Relaxed surfaces of MgMnO3 (R-3)

Miller indices refer to the conventional cell with roughly a = 4.9 Å, c = 13.7 Å. A slab's termination, or an adsorbate's site, needn't be the most stable one. Unless it was free, the lattice is the bulk crystal's, which may come from another functional.

A (0001) slab with H added as an adsorbate (1 H, 4 Mg, 4 Mn and 12 O atoms, net moment 13 μB), relaxed in r2SCAN+U with the first 6 atoms held:
21
Lattice="4.9426 0 0 -2.4713 4.2804 0 0 0 22.7488" pbc="T T F"
Mg 0.002 0.001 6.579
O 1.89 0.03 6.762
O 3.976 1.62 6.764
O 1.555 2.633 6.764
Mn 0.001 2.854 7.743
Mn 2.472 1.427 7.882
O 0.823 1.532 8.873
O -1.557 2.801 8.882
O 0.723 4.223 8.892
Mg 0.001 0.007 9.956
Mg -0.03 2.838 10.332
O -0.656 1.325 11.47
O 1.607 2.903 11.47
O -0.974 4.167 11.525
Mn 2.404 1.378 12.424
Mn 2.334 4.178 12.65
Mg -0.145 2.783 13.012
O 3.243 0.106 13.543
O 2.958 2.777 13.607
O 0.678 1.2 13.789
H 0.872 0.899 14.679

A (0001) slab (4 Mg, 4 Mn and 12 O atoms, net moment 12 μB), relaxed in r2SCAN+U with the first 6 atoms held:
20
Lattice="4.9426 0 0 -2.4713 4.2804 0 0 0 22.7488" pbc="T T F"
Mg 0.002 0.001 6.579
O 1.89 0.03 6.762
O 3.976 1.62 6.764
O 1.555 2.633 6.764
Mn 0.001 2.854 7.743
Mn 2.472 1.427 7.882
O 0.824 1.546 8.879
O -1.544 2.794 8.878
O 0.72 4.22 8.882
Mg 0 0 9.865
Mg 0.001 2.855 10.42
O 1.545 0.061 11.407
O 4.119 1.308 11.406
O 1.753 2.915 11.404
Mn 2.471 1.427 12.404
Mn 0 0 12.542
O 3.389 0.222 13.521
O 0.968 1.235 13.52
O 3.055 2.825 13.523
Mg -0.001 2.854 13.707
